Relaxed structures from a DFT study of an O vacancy holding one H in amorphous InGaZnO4 of low density (5.53 g/cm³)

They can include metastable forms and reference structures, such as a clean host or a free molecule. Learned potentials proposed many of the starting structures, and made any amorphous part.

A periodic cell (24 Ga, 1 H, 24 In, 95 O and 24 Zn atoms, charge +1), relaxed in r2SCAN:
168
Lattice="13.157 0 0 0 13.157 0 0 0 13.157" pbc="T T T"
O 0.357 1.968 0.007
O 7.951 12.171 0.028
O 10.477 9.779 0.1
In 4.705 8.319 0.271
Zn 3.576 12.925 0.332
O 2.618 4.78 0.38
O 8.855 4.863 0.422
Zn 0.379 13.115 0.402
O 3.329 1.615 0.735
O 6.473 1.636 0.722
Ga 9.444 13.081 0.731
Zn 4.968 2.801 0.771
In 2.2 10.236 0.784
In 7.937 3.071 0.875
O 10.861 6.886 0.937
In 6.216 11.384 0.956
In 6.838 6.19 1.14
Zn 9.508 8.304 1.06
Ga 12.012 10.229 1.092
O 3.098 8.489 1.497
O 4.053 11.451 1.494
O 12.416 11.973 1.537
O 0.787 6.38 1.575
O 6.008 4.326 1.722
In 10.575 4.803 1.7
Ga 0.101 2.488 1.836
O 11.551 2.934 2.037
Ga 2.11 5.251 2.134
O 5.819 7.861 2.08
Zn 12.382 7.189 2.336
O 9.753 0.267 2.439
O 0.955 0.923 2.391
Zn 2.669 1.901 2.564
O 11.941 9.096 2.588
O 1.438 3.561 2.707
O 8.079 6.388 2.742
O 1.412 10.638 2.67
O 8.947 3.553 2.797
O 9.091 8.968 2.83
O 6.734 10.869 2.829
Zn 10.211 2.045 3.074
O 3.61 5.738 3.113
O 4.352 2.729 3.184
Ga 4.965 4.481 3.266
In 4.024 7.988 3.309
O 11.61 5.613 3.354
Zn 3.702 11.818 3.393
In 0.305 12.306 3.379
In 7.395 8.2 3.688
Ga 10.58 9.334 3.83
O 5.053 13.108 4.044
In 8.152 5.016 4.242
O 2.062 7.907 4.204
Ga 1.841 9.768 4.235
Ga 6.637 12.061 4.179
Zn 9.951 12.669 4.206
O 3.685 10.038 4.283
O 2.18 12.52 4.461
Ga 4.716 1.647 4.673
O 10.209 10.87 4.734
Ga 12.329 4.787 4.818
O 5.954 4.949 4.764
O 5.591 8.188 4.825
O 8.029 13.057 4.838
O 10.233 1.551 4.949
Zn 1.541 3.287 4.883
O 12.11 12.924 4.862
O 12.755 2.946 5.133
O 1.04 5.16 5.181
O 2.916 1.985 5.319
O 11.108 8.36 5.319
O 0.513 10.348 5.317
O 8.191 6.902 5.369
Ga 1.953 6.737 5.615
In 8.286 1.781 5.665
O 6.076 2.168 5.731
Zn 4.979 9.91 5.718
O 6.484 11.021 5.689
Ga 11.914 1.417 5.841
Zn 5.475 6.585 5.821
O 8.35 3.845 5.935
Ga 2.213 0.371 5.954
Zn 12.785 8.858 6.098
O 11.488 5.542 6.258
Zn 12.925 11.817 6.341
O 3.595 6.45 6.406
In 9.953 7.006 6.439
Zn 10.175 10.443 6.554
O 0.561 0.414 6.813
In 6.452 3.936 6.798
O 0.779 7.538 6.784
Zn 7.267 12.269 6.896
O 3.085 0.055 7.577
O 8.171 0.905 7.562
O 11.178 1.412 7.619
O 5.975 5.88 7.648
O 4.415 10.317 7.591
O 11.955 10.579 7.561
In 13.043 5.865 7.679
O 9.693 8.822 7.717
O 8.813 11.353 7.727
O 8.991 6.046 8.196
O 6.895 8.638 8.248
Zn 9.691 0.027 8.335
Ga 4.309 12.046 8.274
O 5.982 12.763 8.344
O 1.739 5.414 8.489
In 3.703 6.109 8.453
Ga 7.343 6.789 8.539
O 0.571 2.591 8.625
O 6.428 2.973 8.609
O 11.666 7.136 8.635
Ga 8.385 9.787 8.579
Ga 11.891 2.646 8.794
Zn 11.388 8.982 8.762
Ga 5.201 9.243 8.823
In 1.476 0.766 8.865
O 11.726 4.489 8.852
Ga 6.888 1.152 8.98
Ga 10.521 5.823 9.231
Zn 12.206 11.576 9.277
O 3.971 8.008 9.397
Zn 1.461 3.955 9.604
O 0.633 12.354 9.829
O 10.557 12.405 9.858
O 3.676 11.815 10.048
O 4.227 5.043 10.134
H 5.774 10.042 10.12
O 8.195 0.725 10.323
O 7.204 6.886 10.371
O 8.598 9.886 10.43
In 5.605 3.501 10.468
O 1.34 9.4 10.452
O 11.71 9.867 10.477
O 5.694 1.388 10.555
O 2.57 1.573 10.561
O 11.459 2.31 10.575
Zn 4.082 0.441 10.796
Ga 2.791 8.354 10.807
Zn 1.853 11.341 10.873
O 10.084 6.056 10.996
In 10.1 0.942 11.175
O 1.024 4.085 11.42
Zn 4.841 10.84 11.401
In 7.408 8.621 11.525
Ga 13.013 9.004 11.482
In 10.129 10.912 11.506
O 7.227 3.775 11.708
In 8.2 5.532 11.682
O 2.613 6.774 11.708
O 12.734 7.196 11.688
Zn 12.434 3.197 11.947
In 7.017 0.673 12.106
Ga 3.922 5.409 12.065
O 3.507 9.54 12.071
O 4.339 3.541 12.198
In 2.323 2.692 12.362
Ga 11.251 6.348 12.382
O 5.206 12.512 12.366
O 10.69 12.616 12.575
In 0.927 5.857 12.673
O 5.327 6.453 12.735
O 6.12 9.744 12.686
O 1.893 12.076 12.771
O 9.089 1.58 12.981
O 12.011 4.765 12.989
O 8.135 7.424 13.013
O 0.257 9.661 13.151

A periodic cell (24 Ga, 1 H, 24 In, 95 O and 24 Zn atoms, charge +1), relaxed in HSE06:
168
Lattice="13.157 0 0 0 13.157 0 0 0 13.157" pbc="T T T"
O 0.371 1.967 -0.001
O 0.247 9.675 0.006
O 7.924 12.192 0.02
O 10.463 9.784 0.118
In 4.683 8.361 0.279
Zn 3.571 12.935 0.326
O 2.62 4.792 0.366
O 8.981 4.803 0.377
Zn 0.384 13.116 0.395
O 3.352 1.641 0.7
O 6.493 1.682 0.688
Zn 4.988 2.842 0.7
Ga 9.424 13.079 0.72
In 7.969 3.088 0.843
In 2.176 10.261 0.814
O 10.864 6.872 0.933
In 6.199 11.408 0.94
In 6.747 6.213 1.129
Zn 9.511 8.286 1.074
Ga 12.001 10.236 1.104
O 3.096 8.532 1.508
O 4.036 11.47 1.497
O 12.432 11.974 1.538
O 0.797 6.383 1.565
O 5.977 4.341 1.701
In 10.62 4.776 1.695
Ga 0.122 2.484 1.825
O 11.576 2.919 2.047
Ga 2.117 5.254 2.12
O 5.796 7.885 2.083
Zn 12.382 7.184 2.322
O 9.767 0.253 2.419
O 0.988 0.926 2.372
Zn 2.699 1.934 2.521
O 11.907 9.093 2.589
O 1.447 3.563 2.691
O 8.008 6.332 2.708
O 1.39 10.637 2.698
O 8.95 3.542 2.779
O 6.731 10.968 2.802
O 9.068 8.923 2.856
Zn 10.209 2.03 3.061
O 3.613 5.751 3.096
O 4.336 2.75 3.234
Ga 4.96 4.487 3.261
In 4.021 8.005 3.31
O 11.619 5.598 3.351
Zn 3.715 11.834 3.407
In 0.32 12.335 3.369
In 7.398 8.113 3.698
Ga 10.557 9.333 3.838
O 5.033 13.149 4.066
In 8.146 4.974 4.212
O 2.093 7.922 4.234
Ga 6.62 12.115 4.175
Zn 9.921 12.661 4.19
Ga 1.861 9.786 4.258
O 3.702 10.044 4.279
O 2.173 12.515 4.473
Ga 4.701 1.676 4.717
O 5.962 4.942 4.75
O 10.204 10.871 4.739
Ga 12.338 4.79 4.822
O 5.602 8.166 4.825
O 8.021 13.093 4.817
O 10.231 1.538 4.943
Zn 1.538 3.281 4.893
O 12.137 12.926 4.856
O 12.75 2.951 5.152
O 1.047 5.16 5.156
O 8.24 6.851 5.321
O 11.091 8.375 5.337
O 2.906 1.984 5.364
O 0.56 10.321 5.379
Ga 1.956 6.725 5.615
In 8.295 1.775 5.683
Zn 5.004 9.907 5.708
O 6.463 11.072 5.676
Ga 11.905 1.412 5.833
O 6.07 2.183 5.767
Zn 5.452 6.555 5.817
O 8.35 3.828 5.914
Ga 2.208 0.362 5.966
Zn 12.791 8.834 6.087
O 11.506 5.564 6.256
Zn 12.93 11.803 6.336
O 3.587 6.428 6.422
In 9.954 6.995 6.433
Zn 10.169 10.422 6.561
O 0.566 0.394 6.829
In 6.481 3.939 6.811
O 0.779 7.513 6.782
Zn 7.252 12.262 6.923
O 3.08 0.038 7.587
O 8.167 0.89 7.565
O 11.168 1.406 7.609
O 6.004 5.87 7.636
O 4.442 10.315 7.593
O 11.937 10.586 7.576
In 13.037 5.871 7.694
O 9.691 8.802 7.731
O 8.794 11.325 7.738
O 9.002 6.053 8.193
Zn 9.687 0.007 8.333
O 6.897 8.625 8.268
Ga 4.312 12.039 8.272
O 5.969 12.783 8.364
O 1.729 5.39 8.477
In 3.674 6.111 8.457
O 0.546 2.553 8.644
O 6.473 2.993 8.628
Ga 7.348 6.777 8.554
Ga 8.391 9.765 8.602
O 11.685 7.129 8.669
Ga 11.871 2.633 8.792
O 11.715 4.476 8.832
Zn 11.394 8.977 8.765
Ga 5.2 9.229 8.825
In 1.47 0.746 8.863
Ga 6.894 1.166 8.987
Ga 10.525 5.817 9.229
Zn 12.198 11.569 9.294
O 3.946 8.013 9.378
Zn 1.435 3.93 9.586
O 0.627 12.353 9.838
O 10.542 12.395 9.869
O 3.682 11.816 10.045
O 4.276 5.08 10.112
H 5.784 10.014 10.128
O 8.193 0.746 10.332
O 7.239 6.884 10.386
In 5.633 3.533 10.465
O 1.331 9.4 10.468
O 8.597 9.864 10.454
O 11.706 9.857 10.494
O 5.704 1.422 10.562
O 2.565 1.559 10.551
O 11.432 2.308 10.575
Zn 4.1 0.455 10.759
Ga 2.784 8.356 10.803
Zn 1.855 11.342 10.872
O 10.107 6.042 10.997
In 10.096 0.927 11.177
O 1.034 4.078 11.409
Zn 4.833 10.848 11.403
In 7.397 8.61 11.543
Ga 13.012 9.002 11.501
In 10.13 10.893 11.512
In 8.241 5.549 11.715
O 2.587 6.763 11.666
O 12.74 7.2 11.717
O 7.187 3.853 11.761
Zn 12.442 3.186 11.936
Ga 3.909 5.431 12.034
In 7.015 0.68 12.101
O 4.315 3.568 12.147
O 3.506 9.535 12.061
In 2.327 2.691 12.334
Ga 11.265 6.328 12.387
O 5.204 12.523 12.363
O 10.661 12.597 12.568
In 0.931 5.847 12.668
O 5.276 6.5 12.735
O 6.12 9.745 12.692
O 1.895 12.07 12.777
O 9.096 1.574 12.97
O 12.055 4.763 12.988
O 8.105 7.397 13.028

A periodic cell (24 Ga, 24 In, 96 O and 24 Zn atoms), relaxed in r2SCAN:
168
Lattice="13.157 0 0 0 13.157 0 0 0 13.157" pbc="T T T"
O 10.499 9.784 0.104
O 7.925 12.202 0.07
In 4.726 8.341 0.314
Zn 3.567 12.948 0.334
O 2.597 4.788 0.374
O 8.857 4.913 0.391
Zn 0.383 13.127 0.394
O 3.326 1.644 0.733
O 6.481 1.674 0.704
Ga 9.444 13.088 0.721
Zn 4.969 2.826 0.757
In 7.943 3.111 0.791
In 2.218 10.249 0.784
O 10.842 6.911 0.914
Zn 9.459 8.325 1
In 6.199 11.41 1.012
In 6.847 6.205 1.115
Ga 12.027 10.227 1.09
O 3.104 8.506 1.523
O 4.03 11.492 1.522
O 12.421 11.979 1.519
O 0.772 6.398 1.562
O 5.99 4.349 1.71
In 10.557 4.828 1.689
Ga 0.086 2.502 1.827
O 11.54 2.956 2.029
Ga 2.088 5.265 2.127
O 5.804 7.803 2.134
Zn 12.364 7.207 2.323
O 9.804 0.267 2.421
O 0.945 0.938 2.382
Zn 2.659 1.921 2.554
O 11.943 9.111 2.595
O 1.42 3.574 2.703
O 8.106 6.387 2.711
O 1.397 10.643 2.666
O 8.937 3.563 2.752
O 9.081 8.971 2.804
O 6.699 10.869 2.884
Zn 10.189 2.059 3.055
O 3.579 5.743 3.118
O 4.328 2.746 3.202
Ga 4.948 4.5 3.25
O 11.605 5.625 3.339
In 4.011 7.988 3.337
Zn 3.688 11.829 3.417
In 0.296 12.316 3.366
In 7.39 8.189 3.678
Ga 10.562 9.332 3.823
O 5.034 13.127 4.059
In 8.136 5.007 4.21
O 2.037 7.911 4.2
Ga 1.816 9.769 4.232
Ga 6.623 12.086 4.209
Zn 9.953 12.666 4.189
O 3.66 10.045 4.3
O 2.158 12.545 4.455
Ga 4.691 1.663 4.689
O 5.945 4.957 4.743
O 10.182 10.864 4.744
Ga 12.317 4.793 4.803
O 5.588 8.204 4.841
O 12.088 12.93 4.842
O 8.04 13.081 4.783
O 10.228 1.575 4.935
Zn 1.533 3.298 4.885
O 12.748 2.952 5.124
O 1.024 5.169 5.173
O 2.898 1.996 5.349
O 8.185 6.884 5.342
O 11.105 8.342 5.293
O 0.496 10.357 5.317
Ga 1.928 6.75 5.615
In 8.283 1.769 5.666
O 6.059 2.162 5.745
Zn 4.969 9.92 5.726
O 6.456 11.062 5.72
Ga 11.9 1.425 5.833
Zn 5.47 6.59 5.817
O 8.336 3.833 5.904
Ga 2.188 0.372 5.963
Zn 12.743 8.895 6.141
O 11.471 5.534 6.244
Zn 12.882 11.823 6.326
O 3.576 6.461 6.388
In 9.94 7.01 6.425
Zn 10.104 10.441 6.567
O 0.529 0.415 6.809
In 6.448 3.93 6.788
O 0.751 7.551 6.78
Zn 7.218 12.257 6.967
O 11.923 10.563 7.537
O 3.054 0.021 7.578
O 8.158 0.883 7.56
O 11.155 1.42 7.606
O 5.948 5.841 7.623
O 4.402 10.306 7.591
In 13.022 5.872 7.666
O 9.659 8.816 7.689
O 8.754 11.321 7.777
O 6.9 8.554 8.058
O 8.983 6.003 8.16
Ga 4.29 12.019 8.297
O 5.92 12.83 8.338
Zn 9.659 13.151 8.348
O 1.722 5.393 8.45
In 3.683 6.103 8.436
Ga 7.335 6.758 8.494
O 0.568 2.573 8.626
O 6.462 2.993 8.62
O 11.629 7.131 8.617
Ga 8.314 9.734 8.612
Ga 11.887 2.635 8.784
O 11.727 4.479 8.837
Zn 11.279 8.968 8.813
Ga 5.242 9.175 8.753
In 1.477 0.753 8.877
Ga 6.875 1.169 8.989
Ga 10.502 5.799 9.209
Zn 12.227 11.55 9.244
O 3.953 7.993 9.354
Zn 1.453 3.951 9.589
O 0.623 12.355 9.848
O 10.579 12.399 9.839
O 4.204 5.036 10.119
O 3.659 11.836 10.063
O 6.061 9.952 10.165
O 8.189 0.707 10.318
O 7.173 6.888 10.312
O 8.827 9.678 10.406
In 5.617 3.531 10.472
O 1.383 9.406 10.457
O 11.774 9.876 10.46
O 5.696 1.419 10.568
O 2.574 1.583 10.561
O 11.454 2.308 10.568
Zn 4.092 0.446 10.802
Ga 2.85 8.374 10.81
Zn 1.872 11.344 10.875
O 10.089 6.026 10.977
In 10.102 0.925 11.158
O 1.013 4.095 11.404
In 7.271 8.724 11.432
Zn 4.915 10.858 11.414
Ga 13.058 9.003 11.475
In 10.167 10.875 11.485
O 7.226 3.835 11.721
In 8.171 5.625 11.658
O 2.604 6.783 11.69
O 12.729 7.202 11.672
Zn 12.421 3.21 11.937
In 7.006 0.661 12.109
Ga 3.912 5.43 12.055
O 3.54 9.55 12.091
O 4.333 3.565 12.192
In 2.319 2.711 12.353
Ga 11.239 6.358 12.364
O 5.192 12.55 12.386
O 10.67 12.598 12.556
In 0.919 5.87 12.659
O 5.305 6.47 12.737
O 1.892 12.09 12.774
O 8.07 7.483 12.938
O 6.158 9.746 12.898
O 9.106 1.589 12.962
O 12.009 4.78 12.981
O 0.349 1.981 13.155
O 0.277 9.654 13.153

A periodic cell (24 Ga, 1 H, 24 In, 95 O and 24 Zn atoms, net moment 1 μB), relaxed in r2SCAN:
168
Lattice="13.157 0 0 0 13.157 0 0 0 13.157" pbc="T T T"
O 10.578 9.721 0.098
Zn 3.386 13.055 0.229
In 5.207 8.57 0.254
Zn 0.338 13.081 0.3
O 8.844 4.775 0.467
O 3.367 1.776 0.628
Zn 5.012 2.938 0.566
O 2.537 4.756 0.553
Ga 9.429 0.005 0.684
In 2.302 10.215 0.757
O 6.417 1.63 0.88
O 10.794 6.884 0.911
Zn 9.346 8.292 0.862
In 6.057 11.909 0.98
In 7.925 3.055 1.126
Ga 12.101 10.155 1.102
In 6.905 6.195 1.228
O 3.439 8.617 1.403
O 3.928 11.696 1.503
O 12.42 11.94 1.471
O 0.732 6.407 1.579
O 5.977 4.33 1.721
In 10.558 4.791 1.694
Ga 0.094 2.438 1.76
O 11.558 2.913 2.038
O 5.985 7.907 2.17
O 1.02 0.888 2.28
Ga 1.971 5.277 2.308
Zn 12.292 7.184 2.308
O 9.718 0.294 2.409
Zn 2.701 1.958 2.454
O 11.956 9.092 2.628
O 1.4 10.601 2.611
O 1.383 3.503 2.689
O 9.041 8.967 2.723
O 6.749 11.24 2.719
O 8.189 6.293 2.809
O 8.963 3.491 2.925
Zn 10.284 2.022 3.138
O 3.595 5.772 3.091
O 4.267 2.761 3.288
Ga 4.918 4.486 3.26
O 11.559 5.602 3.339
In 4.094 8.03 3.26
In 0.317 12.307 3.292
Zn 3.685 11.885 3.418
In 7.482 8.104 3.753
Ga 10.498 9.343 3.754
O 2.091 7.94 4.097
O 4.975 0.013 4.158
Ga 1.867 9.79 4.194
Ga 6.595 12.187 4.219
Zn 9.893 12.668 4.18
In 8.162 4.975 4.333
O 3.706 10.085 4.276
O 2.118 12.493 4.463
O 5.953 4.927 4.727
O 10.157 10.868 4.706
Ga 4.639 1.701 4.778
Zn 1.517 3.242 4.826
Ga 12.329 4.794 4.787
O 1.07 5.178 4.809
O 5.612 8.206 4.835
O 12.126 12.919 4.781
O 8.028 13.118 4.87
O 10.256 1.522 5
O 12.754 2.962 5.179
O 10.98 8.346 5.255
O 0.518 10.285 5.297
O 2.854 1.985 5.429
O 8.184 6.88 5.422
Ga 1.899 6.725 5.465
Zn 5.415 6.567 5.742
Zn 4.988 9.901 5.729
O 6.467 11.057 5.664
In 8.315 1.79 5.758
O 6.033 2.148 5.828
Ga 11.957 1.382 5.861
Zn 12.722 8.756 5.857
Ga 2.173 0.333 5.959
O 8.327 3.833 6.018
O 11.507 5.551 6.236
Zn 12.891 11.772 6.244
O 3.516 6.417 6.258
In 9.937 6.986 6.499
Zn 10.087 10.41 6.528
O 0.668 7.448 6.616
O 0.508 0.393 6.797
In 6.381 3.923 6.834
Zn 7.25 12.207 6.958
O 5.887 5.873 7.524
O 11.893 10.619 7.509
O 8.201 0.818 7.608
O 11.219 1.393 7.637
O 4.506 10.22 7.636
O 3.042 13.098 7.558
O 9.727 8.806 7.721
In 12.977 5.865 7.751
O 8.755 11.254 7.779
O 8.953 6.067 8.231
In 3.617 6.029 8.289
Ga 4.304 11.968 8.271
Zn 9.756 13.109 8.287
O 5.945 12.78 8.367
O 6.963 8.448 8.525
O 0.646 2.65 8.646
O 6.764 3.04 8.64
O 1.609 5.592 8.613
Ga 7.227 6.55 8.641
O 11.593 7.112 8.684
Zn 11.476 8.983 8.678
Ga 8.437 9.659 8.701
Ga 11.958 2.654 8.789
O 11.629 4.464 8.832
In 1.481 0.781 8.851
Ga 5.246 9.123 8.917
Ga 6.873 1.188 8.96
O 3.885 4.235 9.239
Zn 12.244 11.607 9.161
Ga 10.442 5.782 9.285
O 4.03 7.822 9.4
Zn 1.902 3.909 9.524
O 0.643 12.351 9.797
O 10.613 12.402 9.843
O 3.646 11.851 10.03
H 5.667 10.072 10.13
O 6.726 5.777 10.207
In 5.642 3.802 10.311
O 8.117 0.522 10.391
O 5.667 1.595 10.448
O 11.896 9.838 10.405
O 11.466 2.27 10.547
O 1.469 9.301 10.471
O 8.714 10.018 10.505
O 2.538 1.531 10.569
Zn 4.136 0.524 10.729
Zn 1.848 11.281 10.792
Ga 2.913 8.227 10.853
O 9.966 5.977 11.039
In 10.104 0.908 11.14
In 7.356 11.46 11.214
O 1.03 4.102 11.332
Ga 13.123 8.921 11.468
In 10.405 10.821 11.499
Zn 4.692 10.946 11.462
O 2.612 6.633 11.701
O 12.697 7.15 11.68
In 8.04 5.532 11.79
Zn 12.453 3.216 11.859
O 7.101 3.566 11.913
In 7.033 1.334 12.059
O 4.28 3.817 12.054
O 3.647 9.438 12.054
In 2.305 2.751 12.268
O 5.071 12.771 12.312
Ga 11.183 6.329 12.364
Ga 3.839 5.542 12.602
O 10.675 12.618 12.561
In 0.862 5.793 12.674
O 6.178 10.268 12.727
O 1.85 12.018 12.695
O 5.299 6.528 12.933
O 9.113 1.685 12.97
O 11.999 4.75 12.964
O 7.946 7.363 12.98
O 0.335 1.944 13.092
O 7.868 12.426 13.066
O 0.344 9.578 13.152

A periodic cell (24 Ga, 1 H, 24 In, 95 O and 24 Zn atoms, net moment 1 μB), relaxed in HSE06:
168
Lattice="13.157 0 0 0 13.157 0 0 0 13.157" pbc="T T T"
O 0.319 9.589 0.01
O 10.552 9.743 0.109
Zn 3.348 13.061 0.239
In 5.108 8.59 0.291
Zn 0.318 13.087 0.294
O 8.96 4.71 0.424
Zn 5.051 2.933 0.509
O 2.544 4.765 0.536
O 3.381 1.792 0.612
Ga 9.434 13.146 0.659
O 6.459 1.634 0.822
In 2.248 10.245 0.801
O 10.813 6.867 0.901
Zn 9.359 8.261 0.876
In 6.019 11.951 0.963
In 7.944 3.069 1.09
Ga 12.075 10.165 1.114
In 6.83 6.22 1.194
O 3.384 8.659 1.45
O 3.886 11.706 1.513
O 12.436 11.94 1.48
O 0.743 6.406 1.572
O 5.965 4.339 1.69
In 10.608 4.764 1.682
Ga 0.116 2.443 1.762
O 11.582 2.905 2.048
O 5.94 7.914 2.167
O 1.039 0.902 2.286
Ga 1.989 5.282 2.283
Zn 12.295 7.182 2.299
O 9.798 0.261 2.364
Zn 2.72 1.994 2.433
O 11.918 9.092 2.627
O 1.39 3.522 2.69
O 9.024 8.933 2.742
O 1.368 10.603 2.658
O 6.691 11.299 2.696
O 8.11 6.257 2.767
O 8.952 3.47 2.904
Zn 10.275 2.001 3.117
O 3.599 5.785 3.079
Ga 4.923 4.498 3.24
O 4.257 2.791 3.31
O 11.566 5.587 3.337
In 4.077 8.049 3.284
In 0.322 12.338 3.294
Zn 3.68 11.893 3.433
In 7.466 8.052 3.73
Ga 10.474 9.344 3.768
O 4.943 0.054 4.149
O 2.106 7.955 4.14
Zn 9.868 12.656 4.147
Ga 1.876 9.809 4.234
Ga 6.571 12.254 4.192
In 8.151 4.948 4.292
O 3.713 10.09 4.291
O 2.104 12.483 4.485
O 8.016 0.06 4.697
O 5.957 4.936 4.703
O 10.127 10.866 4.718
Ga 4.618 1.729 4.794
Zn 1.503 3.254 4.849
Ga 12.325 4.8 4.802
O 5.628 8.203 4.836
O 12.146 12.917 4.788
O 1.059 5.183 4.857
O 10.259 1.511 4.988
O 12.739 2.969 5.196
O 10.974 8.357 5.265
O 2.836 1.984 5.439
O 8.219 6.845 5.367
O 0.555 10.267 5.369
Ga 1.899 6.727 5.491
O 6.449 11.145 5.647
In 8.311 1.782 5.723
Zn 5.411 6.555 5.74
Zn 5.027 9.917 5.72
O 6.013 2.171 5.835
Ga 11.942 1.381 5.861
Zn 12.72 8.749 5.863
Ga 2.163 0.333 5.971
O 8.319 3.814 5.976
O 11.507 5.58 6.239
Zn 12.899 11.768 6.25
O 3.521 6.424 6.275
In 9.927 6.986 6.481
Zn 10.072 10.412 6.549
O 0.668 7.449 6.633
O 0.51 0.388 6.816
In 6.403 3.925 6.824
Zn 7.196 12.181 7.029
O 8.161 0.78 7.541
O 5.915 5.862 7.517
O 11.872 10.627 7.52
O 11.211 1.403 7.638
O 4.558 10.23 7.644
O 3.04 13.09 7.564
O 9.73 8.786 7.727
In 12.974 5.878 7.756
O 8.712 11.216 7.809
O 8.968 6.074 8.222
In 3.613 6.024 8.29
Ga 4.301 11.967 8.284
Zn 9.699 13.13 8.328
O 5.92 12.811 8.414
O 6.751 3.053 8.629
O 1.616 5.558 8.559
O 6.962 8.427 8.557
O 0.659 2.627 8.66
Ga 7.239 6.529 8.653
O 11.622 7.111 8.727
Zn 11.477 8.982 8.69
Ga 8.442 9.623 8.724
Ga 11.972 2.653 8.779
O 11.635 4.459 8.806
In 1.494 0.772 8.86
Ga 5.243 9.106 8.925
Ga 6.899 1.217 8.956
Zn 12.232 11.619 9.161
O 3.908 4.261 9.258
Ga 10.456 5.778 9.272
O 4.007 7.822 9.388
Zn 1.913 3.904 9.508
O 0.631 12.363 9.798
O 10.599 12.394 9.845
O 3.631 11.844 10.03
O 6.773 5.749 10.219
H 5.64 10.021 10.175
O 8.229 0.737 10.304
In 5.667 3.805 10.315
O 11.9 9.839 10.421
O 5.71 1.603 10.476
O 11.504 2.271 10.543
O 1.457 9.301 10.482
O 8.757 9.937 10.53
O 2.568 1.514 10.569
Zn 4.182 0.52 10.714
Ga 2.899 8.228 10.846
Zn 1.827 11.288 10.791
O 9.995 5.952 11.029
In 10.155 0.916 11.136
O 1.068 4.099 11.332
In 7.338 11.271 11.303
Ga 13.12 8.921 11.486
In 10.416 10.818 11.495
Zn 4.626 10.954 11.496
O 2.598 6.633 11.683
O 12.708 7.154 11.703
In 8.093 5.499 11.8
Zn 12.493 3.211 11.853
O 7.103 3.584 11.947
In 7.122 1.328 12.018
O 4.287 3.831 12.034
O 3.615 9.424 12.067
In 2.329 2.744 12.246
O 5.018 12.742 12.33
Ga 11.199 6.308 12.36
O 10.684 12.608 12.543
Ga 3.827 5.544 12.57
In 0.87 5.79 12.671
O 1.824 12.011 12.702
O 6.14 10.245 12.783
O 5.246 6.575 12.929
O 9.143 1.666 12.96
O 12.044 4.749 12.957
O 7.972 7.294 12.984
O 7.863 12.422 13.034
O 0.359 1.946 13.099
